Relaxed structures: Ama2 Sr2GeSe4(010) on Pn-3m Cu2O(110)

1 cell of Sr2GeSe4(010) on 3 of Cu2O(110), with [001] along [1-11]; the film is strained by +0.9% and −1.3% in the plane and +0.4% along its normal. The learned potential PET-MAD placed the film on the substrate, for up to three pairs of terminations. DFT then relaxed up to 6 Å on each side of the interface, with the rest of the substrate held and the rest of the film rigid, and the same atoms of each slab alone.

The interface (96 Cu, 8 Ge, 48 O, 32 Se and 16 Sr atoms), relaxed in r2SCAN+rVV10:
200
Lattice="4.2398 5.996 0 -8.4796 5.996 0 0 0 57.6" pbc="T T F"
Cu -2.422 3.002 6.92
Cu 1.818 3.002 6.92
Cu -2.422 8.998 6.92
O -4.191 3.002 7.573
O 0.049 3.002 7.573
O -6.235 6.001 7.602
O -1.995 6.001 7.602
O 2.245 6.001 7.602
O -4.191 8.998 7.573
Cu -0.877 1.411 7.731
Cu -5.115 4.595 7.735
Cu -0.875 4.595 7.735
Cu -5.117 7.407 7.731
Cu -0.877 7.407 7.731
Cu -5.115 10.591 7.735
Cu -7.337 6.001 9.049
Cu -3.097 6.001 9.049
Cu 1.143 6.001 9.049
Cu -3.316 2.997 9.236
Cu 0.923 2.997 9.236
Cu -3.316 8.993 9.236
O -8.429 6.001 10.549
O -4.189 6.001 10.549
O 0.05 6.001 10.549
Cu -1 1.518 10.592
O -2.087 3.004 10.616
Cu -5.236 4.486 10.587
Cu -0.996 4.486 10.587
Cu -5.24 7.514 10.592
Cu -1 7.514 10.592
O -6.327 9 10.616
O -2.087 9 10.616
Cu -5.236 10.482 10.587
Cu -3.18 2.998 12.071
Cu 1.06 2.998 12.071
Cu -7.42 5.996 12.071
Cu -3.18 5.996 12.071
Cu 1.06 5.996 12.071
Cu -3.18 8.994 12.071
Cu -1.06 1.499 13.57
O -4.24 2.998 13.57
O 0 2.998 13.57
Cu -5.3 4.497 13.57
Cu -1.06 4.497 13.57
Cu 3.18 4.497 13.57
O -6.36 5.996 13.57
O -2.12 5.996 13.57
O 2.12 5.996 13.57
Cu -5.3 7.495 13.57
Cu -1.06 7.495 13.57
O -4.24 8.994 13.57
Cu -3.18 2.998 15.069
Cu 1.06 2.998 15.069
Cu -7.42 5.996 15.069
Cu -3.18 5.996 15.069
Cu 1.06 5.996 15.069
Cu -3.18 8.994 15.069
O 0 0 16.568
Cu -1.06 1.499 16.568
O -2.12 2.998 16.568
O 2.12 2.998 16.568
Cu -5.3 4.497 16.568
Cu -1.06 4.497 16.568
Cu 3.18 4.497 16.568
O -4.24 5.996 16.568
O 0 5.996 16.568
Cu -5.3 7.495 16.568
Cu -1.06 7.495 16.568
O -2.12 8.994 16.568
Cu -3.18 2.998 18.067
Cu 1.06 2.998 18.067
Cu -7.42 5.996 18.067
Cu -3.18 5.996 18.067
Cu 1.06 5.996 18.067
Cu -3.18 8.994 18.067
Cu -1.06 1.499 19.566
O -4.24 2.998 19.566
O 0 2.998 19.566
Cu -5.3 4.497 19.566
Cu -1.06 4.497 19.566
Cu 3.18 4.497 19.566
O -6.36 5.996 19.566
O -2.12 5.996 19.566
O 2.12 5.996 19.566
Cu -5.3 7.495 19.566
Cu -1.06 7.495 19.566
O -4.24 8.994 19.566
Cu -3.18 2.998 21.065
Cu 1.06 2.998 21.065
Cu -7.42 5.996 21.065
Cu -3.18 5.996 21.065
Cu 1.06 5.996 21.065
Cu -3.18 8.994 21.065
O 0 0 22.564
Cu -1.06 1.499 22.564
O -2.12 2.998 22.564
O 2.12 2.998 22.564
Cu -5.3 4.497 22.564
Cu -1.06 4.497 22.564
Cu 3.18 4.497 22.564
O -4.24 5.996 22.564
O 0 5.996 22.564
Cu -5.3 7.495 22.564
Cu -1.06 7.495 22.564
O -2.12 8.994 22.564
Cu -3.18 2.998 24.063
Cu 1.06 2.998 24.063
Cu -7.42 5.996 24.063
Cu -3.18 5.996 24.063
Cu 1.06 5.996 24.063
Cu -3.18 8.994 24.063
Cu -5.222 7.475 25.425
Cu -0.994 1.544 25.524
Cu -5.239 4.426 25.517
O -6.266 5.943 25.461
O 2.191 6.024 25.498
Cu -5.231 10.504 25.519
O 0.061 3.057 25.602
Cu -1.03 4.542 25.577
O -2.147 6.01 25.582
Cu -1.054 7.488 25.582
O 0.072 8.941 25.611
O -4.172 8.987 25.593
Cu -7.497 5.928 26.843
Cu 1.079 6.133 26.969
Cu 1.146 3.037 27.111
Cu -3.1 3.058 27.115
Cu -3.272 5.972 27.051
Cu -3.125 9.073 27.134
Cu -5.696 7.201 27.881
Cu 3.137 4.499 28.16
Cu -0.974 4.663 28.303
O -0.022 0.022 28.378
Cu -1.035 1.549 28.377
O -0.042 6.262 28.439
O -4.37 6.016 28.501
Cu -1.123 7.734 28.505
O -6.193 8.893 28.538
O -1.964 3.116 28.558
Cu -5.466 4.553 28.57
O -2.319 9.081 28.827
Cu 1.302 5.779 29.621
Cu -7.238 6.136 29.792
Sr -4.189 8.077 30.078
Cu -1.756 3.363 30.447
Se 2.7 4.685 31.001
Se -2.81 5.476 30.971
Se -6.595 6.291 32.012
Sr -0.338 9.191 32.022
Se -1.332 2.412 32.48
Ge 3.755 6.176 32.487
Ge -2.318 6.283 33.128
Se -3.162 8.511 33.109
Se 0.005 6.306 33.337
Sr 1.425 3.336 33.423
Se -3.46 4.865 34.672
Se 3.333 5.312 34.655
Sr -2.407 1.879 35.489
Sr -6.524 4.907 35.452
Se 0.754 1.841 36.182
Se -1.017 8.31 36.246
Sr -2.591 6.12 37.471
Ge 1.74 3.21 37.836
Se 0.913 5.415 37.752
Se -4.378 9.185 37.759
Se -2.258 3.192 38.432
Se -5.449 5.415 38.438
Ge -0.38 9.206 38.354
Sr 3.771 6.119 38.715
Se 1.1 2.316 39.945
Se -1.368 7.836 40.006
Sr -0.237 4.929 40.744
Sr -4.476 7.925 40.747
Se 2.874 4.839 41.483
Se -3.137 5.312 41.547
Sr -0.471 9.118 42.773
Se -1.207 2.417 43.053
Se -6.498 6.187 43.06
Ge 3.86 6.208 43.137
Ge -2.5 6.208 43.655
Se -0.138 6.19 43.733
Se -3.329 8.413 43.739
Sr 1.652 3.121 44.016
Se 3.22 5.314 45.246
Se -3.488 4.838 45.307
Sr -2.306 1.958 46.048
Sr -6.619 4.758 45.996
Se 0.828 1.862 46.82
Se -0.975 8.144 46.819
Sr -3.028 6.357 48.055
Se -4.278 9.2 48.194
Se 1.206 5.487 48.371
Ge 1.901 3.223 48.457
Se -2.399 3.245 49.016
Ge -0.546 9.014 48.988
Se -5.605 5.224 49.091
Sr -0.1 0.136 49.205
Se 1.354 2.424 50.634
Se -1.516 7.621 50.59
Sr -0.47 4.799 50.696

The strained slab of Ama2 Sr2GeSe4(010) alone (8 Ge, 32 Se and 16 Sr atoms), relaxed in r2SCAN+rVV10:
56
Lattice="4.2398 5.996 0 -8.4796 5.996 0 0 0 33.6" pbc="T T F"
Sr -4.653 7.786 6.834
Se 2.798 4.621 6.935
Se -2.822 5.426 6.905
Sr -4.312 3.153 8.321
Se -1.325 2.235 8.444
Se -6.587 6.241 8.534
Ge 3.739 6.023 8.561
Ge -2.287 6.232 9.083
Se -3.002 8.492 9.179
Se 0.019 6.222 9.332
Sr 1.273 3.364 9.453
Se -3.37 4.866 10.72
Se 3.295 5.159 10.727
Sr -2.334 1.786 11.542
Sr -6.502 4.967 11.501
Se 0.798 1.853 12.236
Se -0.973 8.322 12.3
Sr -2.547 6.132 13.526
Se 0.957 5.428 13.806
Se -4.334 9.197 13.814
Ge 1.784 3.222 13.891
Ge -0.336 9.219 14.408
Se -2.214 3.205 14.486
Se -5.405 5.427 14.493
Sr 3.815 6.132 14.769
Se 1.144 2.328 16
Se -1.324 7.848 16.06
Sr -0.193 4.941 16.799
Sr -4.432 7.937 16.802
Se 2.918 4.851 17.537
Se -3.093 5.325 17.601
Sr -0.427 9.13 18.827
Se -1.163 2.43 19.107
Se -6.454 6.199 19.115
Ge 3.904 6.22 19.192
Ge -2.456 6.221 19.709
Se -0.094 6.203 19.787
Se -3.285 8.425 19.794
Sr 1.695 3.134 20.07
Se 3.264 5.326 21.301
Se -3.444 4.85 21.361
Sr -2.262 1.971 22.102
Sr -6.575 4.771 22.051
Se 0.872 1.874 22.874
Se -0.931 8.156 22.873
Sr -2.984 6.37 24.11
Se -4.234 9.213 24.249
Se 1.25 5.5 24.426
Ge 1.945 3.235 24.511
Ge -0.503 9.027 25.042
Se -2.355 3.257 25.071
Se -5.561 5.236 25.145
Sr -0.056 0.149 25.26
Se -1.472 7.634 26.645
Se 1.397 2.437 26.688
Sr -0.426 4.811 26.75
